Relaxed structures from a DFT study of interstitial H near the interface of SiO2 on Si(111)

They can include metastable forms and reference structures, such as a clean host or a free molecule. Learned potentials proposed many of the starting structures, and made any amorphous part.

A periodic cell (H7O85Si182, charge -1), relaxed in r2SCAN:
274
Lattice="11.5491 0 0 0 13.3358 0 -0.2515 0.7446 30.4363" pbc="T T T"
Si 7.617 0.204 0.645
Si 9.536 3.622 0.557
Si 11.428 0.287 0.693
Si 1.949 3.457 0.708
Si 0.034 6.902 0.734
Si 3.756 6.943 0.743
Si 1.849 10.281 0.72
Si 5.607 10.338 0.694
Si 9.581 10.263 0.652
Si 3.777 0.396 0.775
Si 5.66 3.601 0.772
Si 7.611 6.853 0.846
Si 7.589 9.165 1.343
Si 7.628 2.472 1.377
Si 11.465 2.517 1.422
Si 1.845 12.529 1.425
Si 1.902 5.719 1.477
Si 9.608 5.807 1.475
Si 11.486 9.139 1.477
Si 3.751 9.163 1.52
Si 5.672 12.53 1.495
Si 9.539 12.459 1.471
Si 5.654 5.809 1.569
Si 3.813 2.512 1.732
H 9.561 1.361 2.567
Si 7.606 9.146 3.747
Si -0.016 2.544 3.799
Si 7.573 2.521 3.765
Si 1.88 5.79 3.842
Si 9.582 5.801 3.835
Si 11.48 9.136 3.831
Si 9.537 12.401 3.821
Si 1.836 12.506 3.804
Si 5.67 5.826 3.903
Si 3.774 9.174 3.865
Si 5.695 12.512 3.854
Si 3.786 2.483 4.025
Si 9.551 1.373 4.219
Si 7.622 4.716 4.605
Si 1.857 8.024 4.603
Si 9.532 8.039 4.585
Si 5.699 8.057 4.621
Si 7.604 11.34 4.609
Si 3.759 11.405 4.626
Si 11.477 11.355 4.612
Si 1.831 1.37 4.659
Si 5.73 1.383 4.679
Si 3.772 4.713 4.717
Si 11.503 4.721 4.651
Si 9.555 1.371 6.791
Si 1.829 1.354 7.016
Si 5.735 1.358 7.02
Si 3.781 4.711 7.045
Si 7.65 4.706 6.962
Si 11.478 4.703 6.997
Si 1.853 8.031 6.961
Si 9.545 8.044 6.961
Si 5.714 8.055 6.981
Si 3.77 11.384 6.99
Si 7.626 11.373 6.969
Si 11.476 11.384 6.969
Si 7.684 0.266 7.739
Si 9.555 3.549 7.719
Si 1.837 10.254 7.749
Si 3.78 0.268 7.789
Si 11.416 0.273 7.754
Si 1.846 3.587 7.781
Si 5.729 3.595 7.758
Si 3.782 6.943 7.77
Si 7.628 6.927 7.768
Si 11.475 6.932 7.755
Si 5.702 10.275 7.77
Si 9.553 10.265 7.757
Si 11.454 0.246 10.116
Si 1.855 3.591 10.129
Si 5.739 3.594 10.104
Si 9.558 3.596 10.071
Si -0.057 6.936 10.116
Si 3.787 6.932 10.119
Si 7.632 6.934 10.135
Si 1.838 10.244 10.104
Si 5.708 10.27 10.128
Si 9.56 10.268 10.127
Si 7.641 13.578 10.094
Si 3.784 0.261 10.154
Si -0.089 2.478 10.879
Si 3.805 2.513 10.889
Si 7.658 2.461 10.877
Si 1.867 5.814 10.91
Si 5.699 5.806 10.91
Si 9.569 5.818 10.877
Si -0.083 9.142 10.943
Si 3.771 9.155 10.882
Si 7.638 9.164 10.917
Si 1.837 12.463 10.88
Si 5.72 12.486 10.93
Si 9.532 12.482 10.953
Si -0.075 2.483 13.223
Si 3.823 2.539 13.236
Si 7.672 2.459 13.227
Si 9.59 5.828 13.226
Si 3.77 9.153 13.222
Si 1.837 12.442 13.227
Si 1.885 5.814 13.274
Si 5.696 5.795 13.271
Si -0.091 9.132 13.322
Si 7.647 9.168 13.281
Si 5.716 12.483 13.299
Si 9.511 12.485 13.331
Si 1.891 1.368 13.847
Si 7.672 4.692 13.935
Si 5.725 1.401 14.02
Si -0.048 4.699 14.024
Si 5.702 8.043 13.956
Si 3.774 11.358 14.028
Si 9.579 1.385 14.117
Si 1.873 8.033 14.057
Si 9.518 8.009 14.129
Si -0.113 11.37 14.071
Si 3.776 4.725 14.186
Si 7.598 11.354 14.196
Si 1.934 1.345 16.132
Si 7.702 4.658 16.251
Si 5.699 8.042 16.274
Si 5.724 1.412 16.363
Si -0.012 4.711 16.375
Si 1.89 8.037 16.413
Si 3.747 11.344 16.377
Si 11.382 11.361 16.431
Si 9.612 1.407 16.513
Si 9.483 7.943 16.525
Si 3.78 4.731 16.636
Si 7.558 11.33 16.624
Si 3.807 13.585 17.037
Si 1.774 10.275 17.104
Si 0.074 13.62 17.075
Si 1.82 3.451 17.161
Si 5.81 3.639 17.162
Si 9.623 3.678 17.243
Si 7.456 6.79 17.163
Si -0.033 6.928 17.174
Si 7.614 13.646 17.179
Si 3.858 7.048 17.318
Si 5.562 10.155 17.288
Si 9.502 10.156 17.317
H 3.764 13.622 18.517
O 1.525 2.997 18.742
O 6.926 6.468 18.721
O 1.658 10.314 18.74
O 0.544 13.787 18.661
O 7.426 0.543 18.807
O 6.158 3.869 18.772
O 9.739 3.91 18.886
O 4.139 7.439 18.926
O 5.243 9.852 18.905
O 9.575 9.923 18.967
Si 0.165 6.831 19.504
Si 1.199 1.633 19.558
Si 6.572 5.17 19.656
H 1.201 5.846 19.893
Si 4.538 8.726 19.867
O 10.246 6.29 20.043
O 0.598 8.293 20.124
O 7.994 11.665 20.053
Si 9.53 4.83 20.216
Si 1.615 9.567 20.162
Si 8.037 13.271 20.156
O 2.542 1.092 20.275
Si 8.914 10.375 20.372
O 9.545 13.792 20.357
O 7.936 4.901 20.481
O 3.14 9.189 20.541
O 0.132 1.915 20.734
O 5.314 5.377 20.668
O 5.534 8.492 21.148
O 7.991 9.243 21.059
O 1.117 10.656 21.238
Si 10.641 0.904 21.449
O 10.05 10.74 21.441
O 7.201 13.747 21.418
O 4.779 1.393 21.539
O 10.168 4.176 21.53
Si 3.18 1.465 21.702
Si -0.118 11.3 22.035
O -0.145 12.914 21.96
O 2.73 2.962 22.139
Si 6.712 9.174 22.053
Si 5.192 5.522 22.276
Si 6.041 0.88 22.394
O 1.378 6.816 22.599
O 6.311 10.653 22.584
O 10.012 1.795 22.655
O 6.636 6.118 22.671
O 3.935 6.45 22.745
Si 10.444 3.356 22.879
O 2.665 13.774 22.854
H 0.6 7.228 22.98
O 5.122 4.116 23.072
O 6.639 2.032 23.337
O 0.437 3.418 23.265
O 5.574 13.006 23.33
Si 2.005 3.387 23.533
O 7.092 8.428 23.461
Si 2.557 6.346 23.613
O 0.001 10.841 23.565
Si 6.045 11.578 23.883
Si 7.016 6.908 24.014
Si 6.01 3.277 24.128
O 9.702 4.042 24.123
O 2.463 4.81 24.077
Si 2.285 0.704 24.417
O 8.42 6.349 24.627
O 2.371 2.294 24.666
O 0.761 13.605 24.674
O 7.229 4.077 24.79
O 4.829 11.042 24.793
O 7.347 11.751 24.842
O 2.308 10.874 24.937
H 9.876 13.065 24.857
O 2.391 7.157 25.012
Si 0.726 10.582 24.975
Si 8.646 4.783 25.065
O 5.786 6.624 25.052
O 5.051 2.81 25.337
O 0.588 9.019 25.302
O 3.317 13.239 25.365
Si 3.556 11.651 25.584
Si 11.115 13.064 25.63
Si 1.485 7.937 26.102
O 0.034 11.558 26.061
Si 7.557 11.983 26.438
O 9.093 4.67 26.611
Si 5.727 6.249 26.638
O 7.546 13.552 26.816
Si 5.085 3.218 26.905
O 8.957 11.294 26.872
O 10.931 13.986 26.929
O 5.782 4.68 27.002
O 0.362 7.12 26.96
O 7.052 6.98 27.157
O 2.49 8.6 27.185
O 3.771 11.424 27.172
O 4.365 6.786 27.285
O 6.375 11.273 27.251
O 3.617 3.279 27.542
O 5.908 2.099 27.713
O 8.467 2.435 27.794
O 10.925 3.16 27.801
O 10.64 9.36 27.767
O 1.55 1.762 27.915
Si 9.414 3.726 27.894
Si 7.31 1.346 27.953
Si -0.049 1.662 28.043
Si 3.778 8.086 28.026
O 4.927 9.216 28.002
Si 5.037 10.826 27.998
O 9.481 7.04 28.09
Si 10.919 7.777 28.074
Si 9.316 10.257 28.062
O 8.07 9.222 28.189
Si 7.978 7.611 28.285
Si 2.685 2.624 28.679
O 9.212 4.457 29.325
O 9.466 11.079 29.435
O 7.328 14.051 29.434
O 11.064 1.071 29.477
O 2.007 3.827 29.544
O 0.026 7.616 29.531
O 3.387 7.712 29.531
O 5.08 11.341 29.514
O 3.512 1.57 29.602
H 5.183 4.408 29.734
O 7.278 7.233 29.671
H 1.62 10.976 29.662

A periodic cell (H7O85Si182, net moment 1 μB), relaxed in r2SCAN:
274
Lattice="11.5491 0 0 0 13.3358 0 -0.2515 0.7446 30.4363" pbc="T T T"
Si 9.53 3.622 0.549
Si 7.619 0.214 0.632
Si 11.356 0.306 0.682
Si 4.119 0.619 0.711
Si 1.95 3.477 0.717
Si 3.735 6.934 0.729
Si 11.541 6.868 0.733
Si 1.775 10.174 0.707
Si 5.571 10.329 0.67
Si 9.562 10.268 0.667
Si 5.703 3.666 0.806
Si 7.609 6.876 0.836
H 2.82 13.063 1.044
Si 7.566 9.182 1.339
Si 7.64 2.468 1.388
Si 11.459 2.521 1.425
Si 1.878 5.726 1.489
Si 9.58 5.791 1.481
Si 3.725 9.15 1.512
Si 11.42 9.085 1.506
Si 5.736 12.499 1.513
Si 9.511 12.473 1.49
Si 5.659 5.864 1.586
Si 1.504 12.308 1.568
Si 3.84 2.622 1.764
Si 7.597 9.161 3.746
Si 7.637 2.479 3.78
Si 11.458 2.495 3.807
Si 9.569 5.8 3.836
Si 9.522 12.486 3.842
Si 1.858 5.77 3.851
Si 5.673 5.825 3.916
Si 3.752 9.146 3.859
Si 11.451 9.131 3.853
Si 1.8 12.474 3.887
Si 5.671 12.505 3.866
Si 3.785 2.487 4.049
Si 1.81 1.368 4.649
Si 9.543 1.373 4.607
Si 7.629 4.697 4.597
Si 11.474 4.693 4.642
Si 1.832 8.008 4.611
Si 9.51 8.035 4.597
Si 5.696 8.06 4.627
Si 3.751 11.371 4.629
Si 7.599 11.36 4.604
Si 11.429 11.354 4.64
Si 5.739 1.371 4.67
Si 3.767 4.721 4.728
Si 1.826 1.355 7.01
Si 5.721 1.358 7.016
Si 9.547 1.367 6.971
Si 7.631 4.7 6.96
Si 11.477 4.696 6.992
Si 1.844 8.02 6.966
Si 9.53 8.031 6.97
Si 5.702 8.051 6.986
Si 3.76 11.372 6.993
Si 7.618 11.357 6.969
Si 11.45 11.357 6.993
Si 3.773 4.709 7.054
Si 7.637 0.236 7.77
Si 11.449 0.241 7.786
Si 3.772 0.257 7.78
Si 1.841 3.582 7.787
Si 5.719 3.589 7.766
Si 9.545 3.588 7.754
Si 3.775 6.939 7.777
Si 7.613 6.92 7.771
Si 11.466 6.925 7.755
Si 1.829 10.241 7.752
Si 9.532 10.245 7.779
Si 5.692 10.266 7.776
Si 1.852 3.584 10.136
Si 5.733 3.587 10.111
Si 9.554 3.592 10.103
Si -0.061 6.926 10.117
Si 3.783 6.926 10.125
Si 7.623 6.924 10.139
Si 1.833 10.234 10.107
Si 5.704 10.262 10.133
Si 9.55 10.254 10.143
Si 7.634 13.57 10.124
Si 11.453 13.574 10.146
Si 3.779 0.256 10.15
Si -0.088 2.474 10.892
Si 3.801 2.505 10.892
Si 7.649 2.456 10.89
Si 1.863 5.808 10.914
Si 5.693 5.798 10.916
Si 9.564 5.819 10.886
Si -0.087 9.132 10.946
Si 3.767 9.148 10.886
Si 7.629 9.153 10.927
Si 1.839 12.451 10.886
Si 5.708 12.477 10.937
Si 9.528 12.468 10.966
Si -0.076 2.477 13.236
Si 3.821 2.532 13.241
Si 7.669 2.452 13.239
Si 9.587 5.822 13.233
Si 3.768 9.146 13.226
Si 1.836 12.435 13.232
Si 1.883 5.808 13.278
Si 5.693 5.787 13.277
Si -0.093 9.123 13.326
Si 7.642 9.159 13.29
Si 5.712 12.477 13.306
Si 9.508 12.477 13.342
Si 1.891 1.361 13.851
Si 7.669 4.686 13.94
Si 5.721 1.394 14.027
Si -0.05 4.695 14.028
Si 5.698 8.035 13.96
Si 3.772 11.35 14.033
Si 9.578 1.377 14.124
Si 1.871 8.026 14.06
Si 9.516 8.003 14.133
Si -0.113 11.362 14.074
Si 3.773 4.718 14.19
Si 7.594 11.346 14.201
Si 1.936 1.339 16.136
Si 7.702 4.653 16.255
Si 5.698 8.037 16.276
Si 5.721 1.407 16.37
Si -0.013 4.709 16.377
Si 1.89 8.032 16.417
Si 3.746 11.338 16.381
Si 11.384 11.357 16.433
Si 9.613 1.402 16.518
Si 9.485 7.939 16.527
Si 3.779 4.728 16.639
Si 7.557 11.328 16.629
Si 3.806 13.578 17.041
Si 1.773 10.27 17.109
Si 0.074 13.616 17.078
Si 1.819 3.449 17.158
Si 5.809 3.636 17.164
Si 9.624 3.674 17.247
Si 7.458 6.787 17.162
Si -0.033 6.924 17.177
Si 7.614 13.644 17.183
Si 3.858 7.045 17.32
Si 5.563 10.151 17.289
Si 9.503 10.153 17.313
H 3.762 13.611 18.521
O 1.524 2.998 18.738
O 6.93 6.468 18.72
O 1.655 10.31 18.744
O 0.546 13.787 18.662
O 7.428 0.549 18.809
O 6.155 3.869 18.773
O 9.74 3.906 18.888
O 4.14 7.436 18.927
O 5.245 9.848 18.905
O 9.58 9.922 18.961
Si 0.166 6.826 19.507
Si 1.201 1.636 19.556
Si 6.573 5.171 19.655
H 1.202 5.839 19.891
Si 4.539 8.723 19.869
O 10.246 6.287 20.044
O 7.998 11.667 20.041
O 0.6 8.287 20.126
Si 9.53 4.828 20.217
Si 1.616 9.561 20.166
Si 8.041 13.273 20.157
O 2.549 1.101 20.27
Si 8.916 10.377 20.363
O 9.548 13.796 20.36
O 7.936 4.898 20.481
O 3.142 9.185 20.542
O 0.137 1.918 20.734
O 5.315 5.386 20.664
O 7.992 9.246 21.048
O 5.536 8.49 21.149
O 1.119 10.647 21.246
Si 10.648 0.905 21.449
O 10.05 10.745 21.433
O 7.208 13.741 21.424
O 4.787 1.393 21.537
O 10.165 4.176 21.533
Si 3.189 1.47 21.696
Si 6.718 9.177 22.045
Si -0.119 11.301 22.029
O -0.136 12.914 21.954
O 2.743 2.967 22.143
Si 5.197 5.532 22.271
Si 6.046 0.877 22.395
O 1.383 6.797 22.593
O 6.315 10.655 22.581
O 10.026 1.794 22.662
O 6.644 6.122 22.665
O 3.941 6.455 22.751
O 2.671 13.777 22.845
Si 10.455 3.357 22.88
H 0.588 7.185 22.963
O 5.134 4.121 23.061
O 6.641 2.028 23.343
O 0.449 3.43 23.263
O 5.575 13.007 23.335
Si 2.015 3.391 23.534
O 7.108 8.435 23.454
Si 2.56 6.343 23.613
O -0.016 10.849 23.565
Si 6.044 11.575 23.879
Si 7.029 6.916 24.003
Si 6.019 3.285 24.117
O 9.718 4.041 24.13
O 2.479 4.809 24.09
Si 2.286 0.704 24.404
O 8.427 6.352 24.628
O 2.372 2.292 24.667
O 0.761 13.605 24.66
O 7.239 4.077 24.788
O 4.826 11.037 24.789
O 7.342 11.744 24.85
O 2.299 10.869 24.925
H 9.868 13.09 24.877
O 5.793 6.639 25.04
O 2.378 7.161 25.01
Si 0.715 10.586 24.967
Si 8.655 4.786 25.058
O 5.055 2.838 25.334
O 0.57 9.026 25.308
O 3.312 13.236 25.359
Si 3.548 11.647 25.568
Si 11.123 13.072 25.624
Si 1.473 7.945 26.096
O 0.03 11.564 26.06
Si 7.541 11.984 26.442
O 9.099 4.672 26.612
Si 5.733 6.283 26.624
O 7.51 13.555 26.818
O 10.973 0.661 26.93
Si 5.098 3.265 26.891
O 8.946 11.315 26.898
O 5.809 4.717 27.005
O 0.352 7.133 26.968
O 7.039 7.047 27.148
O 2.478 8.607 27.184
O 3.756 11.419 27.16
O 4.362 6.801 27.27
O 6.366 11.263 27.258
O 3.62 3.349 27.52
O 5.915 2.15 27.717
O 8.492 2.42 27.785
O 10.943 3.169 27.817
O 10.636 9.382 27.798
Si 7.302 1.365 27.939
Si 9.422 3.724 27.884
Si -0.029 1.671 28.046
O 1.577 1.771 27.969
Si 3.762 8.086 28.022
O 4.905 9.223 28.043
Si 5.017 10.831 27.992
O 9.467 7.06 28.086
Si 10.909 7.792 28.076
Si 9.316 10.286 28.089
O 8.072 9.253 28.25
Si 7.969 7.64 28.29
Si 2.712 2.683 28.661
O 9.206 4.444 29.324
O 7.314 0.74 29.43
O 11.06 1.068 29.475
O 0.006 7.612 29.538
O 3.361 7.682 29.522
O 9.475 11.123 29.46
O 5.047 11.375 29.505
O 3.625 1.662 29.559
O 2.019 3.851 29.561
O 7.269 7.231 29.67
H 1.522 10.98 29.653
H 5.251 4.407 29.764

A periodic cell (H7O85Si182, charge +1), relaxed in r2SCAN:
274
Lattice="11.5491 0 0 0 13.3358 0 -0.2515 0.7446 30.4363" pbc="T T T"
Si 1.387 3.784 0.194
Si 9.469 3.625 0.549
Si 7.596 0.19 0.628
Si 3.763 0.306 0.738
Si 11.402 0.281 0.666
Si 0.041 6.916 0.745
Si 3.737 6.929 0.711
Si 1.823 10.264 0.7
Si 5.584 10.335 0.671
Si 9.573 10.254 0.653
Si 5.671 3.638 0.766
Si 7.612 6.864 0.829
Si 7.578 9.177 1.343
Si 7.614 2.439 1.408
Si 11.396 2.503 1.424
Si 1.809 12.507 1.424
Si 1.922 5.695 1.516
Si 9.613 5.81 1.467
Si 11.475 9.142 1.512
Si 3.734 9.152 1.5
Si 5.686 12.511 1.54
Si 9.526 12.459 1.482
Si 5.653 5.839 1.573
Si 4.025 2.363 1.757
Si 7.606 9.157 3.746
Si 7.632 2.474 3.788
Si 11.461 2.502 3.798
Si 9.578 5.804 3.825
Si 3.762 9.145 3.849
Si 1.835 12.489 3.801
Si 9.534 12.477 3.833
Si 1.86 5.766 3.864
Si 5.679 5.82 3.904
Si 11.464 9.144 3.853
Si 5.68 12.487 3.88
Si 3.744 2.504 4.016
Si 1.798 1.35 4.649
Si 9.549 1.369 4.606
Si 7.635 4.701 4.598
Si 1.84 8.014 4.614
Si 9.521 8.04 4.598
Si 5.701 8.06 4.627
Si 3.743 11.371 4.634
Si 7.615 11.355 4.618
Si 11.463 11.373 4.618
Si 5.733 1.364 4.66
Si 3.777 4.729 4.733
Si 11.473 4.693 4.652
Si 1.823 1.359 7.013
Si 5.702 1.371 7.016
Si 9.544 1.37 6.971
Si 7.634 4.706 6.962
Si 11.475 4.699 7
Si 1.847 8.023 6.97
Si 5.704 8.049 6.986
Si 9.534 8.037 6.971
Si 3.758 11.371 6.996
Si 7.621 11.356 6.977
Si 11.466 11.372 6.976
Si 3.776 4.705 7.06
Si 7.629 0.241 7.764
Si 11.446 0.245 7.793
Si 3.764 0.258 7.79
Si 1.839 3.585 7.794
Si 5.721 3.596 7.778
Si 9.543 3.591 7.761
Si 3.774 6.939 7.781
Si 7.616 6.926 7.777
Si 11.467 6.93 7.763
Si 1.828 10.244 7.759
Si 5.691 10.266 7.778
Si 9.546 10.256 7.775
Si 1.847 3.587 10.143
Si 5.729 3.591 10.123
Si 9.548 3.595 10.111
Si -0.066 6.929 10.125
Si 3.778 6.926 10.13
Si 7.62 6.928 10.145
Si 1.826 10.237 10.115
Si 5.699 10.263 10.137
Si 9.552 10.26 10.142
Si 7.622 13.576 10.123
Si 3.772 0.26 10.159
Si 11.447 13.579 10.152
Si 3.795 2.508 10.9
Si 7.643 2.459 10.9
Si 11.455 2.478 10.899
Si 1.858 5.811 10.921
Si 5.689 5.802 10.924
Si 9.559 5.822 10.893
Si 3.761 9.15 10.891
Si 7.627 9.158 10.928
Si 1.832 12.454 10.894
Si 5.701 12.478 10.942
Si 11.457 9.135 10.956
Si 9.52 12.473 10.967
Si -0.084 2.478 13.243
Si 3.815 2.534 13.248
Si 7.662 2.454 13.249
Si 9.58 5.824 13.241
Si 3.76 9.147 13.232
Si 1.828 12.437 13.24
Si 1.875 5.809 13.285
Si 5.686 5.789 13.285
Si -0.101 9.125 13.335
Si 7.636 9.162 13.292
Si 5.704 12.478 13.311
Si 9.499 12.48 13.346
Si 1.884 1.363 13.855
Si 7.662 4.688 13.948
Si 5.714 1.395 14.032
Si -0.058 4.696 14.035
Si 5.692 8.038 13.963
Si 3.764 11.351 14.039
Si 9.571 1.378 14.132
Si 1.863 8.027 14.067
Si 9.508 8.004 14.141
Si 11.427 11.365 14.079
Si 3.766 4.72 14.195
Si 7.586 11.348 14.207
Si 1.928 1.339 16.14
Si 7.694 4.651 16.262
Si 5.69 8.035 16.279
Si 5.713 1.404 16.376
Si -0.023 4.708 16.384
Si 1.879 8.029 16.422
Si 3.737 11.336 16.388
Si 11.375 11.357 16.439
Si 9.605 1.399 16.526
Si 9.474 7.937 16.537
Si 3.771 4.725 16.642
Si 7.548 11.326 16.635
Si 3.797 13.576 17.044
Si 1.764 10.267 17.115
Si 0.069 13.615 17.084
Si 1.811 3.447 17.162
Si 5.8 3.633 17.167
Si 7.446 6.783 17.171
Si -0.043 6.921 17.183
Si 7.606 13.641 17.19
Si 9.616 3.67 17.254
Si 3.849 7.041 17.321
Si 5.554 10.147 17.295
Si 9.494 10.153 17.319
H 3.752 13.611 18.524
O 1.517 2.998 18.74
O 6.913 6.462 18.724
O 1.646 10.303 18.748
O 0.548 13.785 18.664
O 7.42 0.543 18.814
O 6.145 3.863 18.774
O 9.735 3.899 18.894
O 4.132 7.426 18.925
O 5.238 9.838 18.907
O 9.573 9.927 18.965
Si 0.16 6.817 19.515
Si 1.2 1.634 19.561
Si 6.562 5.163 19.661
H 1.198 5.83 19.891
Si 4.533 8.71 19.87
O 10.242 6.276 20.052
O 0.594 8.278 20.129
O 7.987 11.665 20.054
Si 9.521 4.819 20.225
Si 1.611 9.552 20.171
Si 8.037 13.271 20.163
O 2.551 1.105 20.271
Si 8.908 10.375 20.37
O 9.549 13.786 20.353
O 7.927 4.893 20.481
O 3.137 9.175 20.543
O 0.134 1.912 20.737
O 5.305 5.367 20.675
O 7.985 9.238 21.044
O 5.532 8.468 21.145
O 1.114 10.634 21.254
Si 10.645 0.893 21.447
O 10.043 10.736 21.441
O 7.212 13.753 21.431
O 4.788 1.402 21.541
O 10.149 4.165 21.544
Si 3.189 1.473 21.699
Si 6.712 9.158 22.042
Si -0.124 11.291 22.034
O -0.137 12.903 21.952
O 2.734 2.967 22.146
Si 5.189 5.512 22.282
Si 6.042 0.874 22.399
O 1.385 6.803 22.595
O 6.295 10.631 22.58
O 10.02 1.776 22.661
O 6.641 6.095 22.674
O 3.941 6.444 22.762
O 2.676 13.776 22.847
Si 10.443 3.338 22.884
H 0.585 7.184 22.961
O 5.12 4.107 23.084
O 0.436 3.421 23.269
O 5.566 12.991 23.321
O 6.629 2.012 23.371
O 7.111 8.414 23.448
Si 2.003 3.387 23.537
Si 2.555 6.338 23.617
O -0.02 10.843 23.572
Si 6.03 11.561 23.87
Si 7.034 6.899 24.002
Si 6.004 3.269 24.139
O 9.699 4.004 24.143
O 2.461 4.807 24.096
Si 2.285 0.701 24.403
O 8.431 6.33 24.626
O 2.365 2.289 24.672
O 0.759 13.598 24.651
O 7.22 4.065 24.818
O 4.818 11.033 24.796
O 7.333 11.726 24.838
O 2.292 10.864 24.943
H 9.861 13.087 24.867
O 2.381 7.156 25.017
Si 0.708 10.583 24.976
Si 8.645 4.765 25.063
O 5.807 6.629 25.053
O 0.566 9.022 25.321
O 5.04 2.822 25.36
O 3.305 13.234 25.367
Si 3.542 11.646 25.575
Si 11.117 13.072 25.611
Si 1.482 7.946 26.099
O 0.021 11.568 26.063
Si 7.534 11.961 26.426
O 9.088 4.66 26.622
Si 5.75 6.266 26.632
O 7.505 13.529 26.814
O 10.965 0.677 26.91
Si 5.103 3.236 26.917
O 8.94 11.298 26.885
O 5.78 4.703 27.031
O 0.378 7.133 26.997
O 7.083 6.988 27.157
O 2.495 8.615 27.179
O 3.759 11.421 27.17
O 4.393 6.816 27.28
O 6.37 11.235 27.255
O 3.647 3.258 27.605
O 5.946 2.137 27.736
O 8.522 2.375 27.776
O 10.635 9.381 27.768
Si 7.321 1.334 27.937
O 10.942 3.18 27.852
Si 9.409 3.707 27.887
Si -0.051 1.666 28.046
O 1.553 1.768 28.007
Si 3.767 8.089 28.025
Si 5.019 10.838 28.002
Si 10.936 7.809 28.092
O 4.898 9.232 28.105
Si 9.313 10.271 28.07
O 9.508 7.046 28.154
O 8.081 9.224 28.243
Si 7.995 7.611 28.296
Si 2.77 2.529 28.728
O 9.14 4.411 29.331
O 9.475 11.099 29.45
O 7.331 14.048 29.433
O 11.022 1.051 29.466
O 3.34 7.648 29.514
O 5.074 11.404 29.512
O 3.604 1.406 29.566
H 0.322 5.162 29.567
O 0.052 7.722 29.559
H 1.57 10.966 29.644
H 5.275 4.33 29.724
O 7.269 7.214 29.672
O 2.269 3.639 29.818
